Relaxed surfaces of CoB (Pnma)

Miller indices refer to the conventional cell with roughly a = 5.2 Å, b = 3.0 Å, c = 3.9 Å. A slab's termination, or an adsorbate's site, needn't be the most stable one. Unless it was free, the lattice is the bulk crystal's, which may come from another functional.

A (010) slab (12 B and 12 Co atoms), relaxed in r2SCAN:
24
Lattice="3.8815 0 0 0 5.1139 0 0 0 21.6312" pbc="T T F"
B 2.385 0.206 7.048
B 3.437 2.763 7.048
Co 0.424 0.907 7.076
Co 1.517 3.464 7.076
Co 2.439 1.632 8.525
B 0.52 2.369 8.511
Co 3.383 4.189 8.525
B 1.42 4.926 8.511
B 2.418 0.169 10.054
Co 0.492 0.91 10.057
B 3.404 2.726 10.054
Co 1.449 3.467 10.057
Co 2.433 1.646 11.574
B 0.477 2.387 11.577
Co 3.39 4.203 11.574
B 1.463 4.944 11.577
B 2.461 0.188 13.12
Co 0.498 0.925 13.106
B 3.361 2.745 13.12
Co 1.443 3.482 13.106
Co 2.364 1.65 14.556
B 0.444 2.351 14.583
Co 3.458 4.207 14.556
B 1.497 4.908 14.583

A (010) slab with H2O added as an adsorbate (24 B, 24 Co, 2 H and 1 O atoms), relaxed in r2SCAN with the first 24 atoms held:
51
Lattice="3.8815 5.1139 0 -3.8815 5.1139 0 0 0 21.6312" pbc="T T F"
Co 0.424 0.907 5.826
B -0.444 2.763 5.798
Co -2.364 3.464 5.826
Co 1.517 3.464 5.826
B -1.497 5.32 5.798
B 2.385 5.32 5.798
Co 0.424 6.021 5.826
B -0.444 7.877 5.798
B 0.52 2.369 7.261
Co -0.498 4.189 7.275
B -2.461 4.926 7.261
B 1.42 4.926 7.261
Co -1.443 6.746 7.275
Co 2.439 6.746 7.275
B 0.52 7.482 7.261
Co -0.498 9.303 7.275
Co 0.492 0.91 8.807
B -0.477 2.726 8.804
Co -2.433 3.467 8.807
Co 1.449 3.467 8.807
B -1.463 5.283 8.804
B 2.418 5.283 8.804
Co 0.492 6.024 8.807
B -0.477 7.84 8.804
B 0.473 2.387 10.326
Co -0.495 4.207 10.325
B -2.422 4.943 10.331
B 1.464 4.95 10.324
Co -1.448 6.755 10.328
Co 2.433 6.761 10.32
B 0.48 7.501 10.324
Co -0.489 9.32 10.326
Co 1.443 3.483 11.83
Co 0.484 0.932 11.862
B -0.533 2.727 11.883
Co -2.428 3.467 11.858
B -1.429 5.3 11.868
B 2.455 5.321 11.875
Co 0.512 6.047 11.866
B -0.516 7.859 11.858
B 0.483 2.384 13.313
Co -0.419 4.218 13.286
B -2.4 4.903 13.333
B 1.492 4.891 13.325
Co -1.518 6.764 13.292
B 0.434 7.465 13.334
Co -0.44 9.304 13.279
Co 2.357 6.767 13.412
O 2.382 6.733 15.541
H -0.618 1.266 15.718
H 1.77 6.015 15.75

A (010) slab with NH3 added as an adsorbate (24 B, 24 Co, 3 H and 1 N atoms), relaxed in r2SCAN with the first 24 atoms held:
52
Lattice="3.8815 5.1139 0 -3.8815 5.1139 0 0 0 21.6312" pbc="T T F"
Co 0.424 0.907 5.826
B -0.444 2.763 5.798
Co -2.364 3.464 5.826
Co 1.517 3.464 5.826
B -1.497 5.32 5.798
B 2.385 5.32 5.798
Co 0.424 6.021 5.826
B -0.444 7.877 5.798
B 0.52 2.369 7.261
Co -0.498 4.189 7.275
B -2.461 4.926 7.261
B 1.42 4.926 7.261
Co -1.443 6.746 7.275
Co 2.439 6.746 7.275
B 0.52 7.482 7.261
Co -0.498 9.303 7.275
Co 0.492 0.91 8.807
B -0.477 2.726 8.804
Co -2.433 3.467 8.807
Co 1.449 3.467 8.807
B -1.463 5.283 8.804
B 2.418 5.283 8.804
Co 0.492 6.024 8.807
B -0.477 7.84 8.804
B 0.476 2.393 10.323
Co -0.493 4.204 10.321
B -2.415 4.944 10.325
B 1.461 4.944 10.323
Co -1.446 6.764 10.326
Co 2.428 6.763 10.325
B 0.483 7.501 10.331
Co -0.493 9.311 10.329
Co 0.495 0.928 11.829
B -0.514 2.76 11.872
Co -2.419 3.494 11.866
Co 1.426 3.492 11.867
B -1.412 5.288 11.88
B 2.454 5.304 11.856
Co 0.485 6.024 11.853
B -0.506 7.859 11.868
B 0.449 2.341 13.33
B -2.425 4.941 13.313
B 1.507 4.907 13.33
Co 2.377 6.746 13.279
Co -1.522 6.776 13.275
B 0.458 7.456 13.338
Co -0.425 9.32 13.29
Co -0.417 4.212 13.431
N -0.316 4.309 15.451
H -0.181 5.275 15.726
H 0.461 3.758 15.797
H -1.177 3.968 15.861
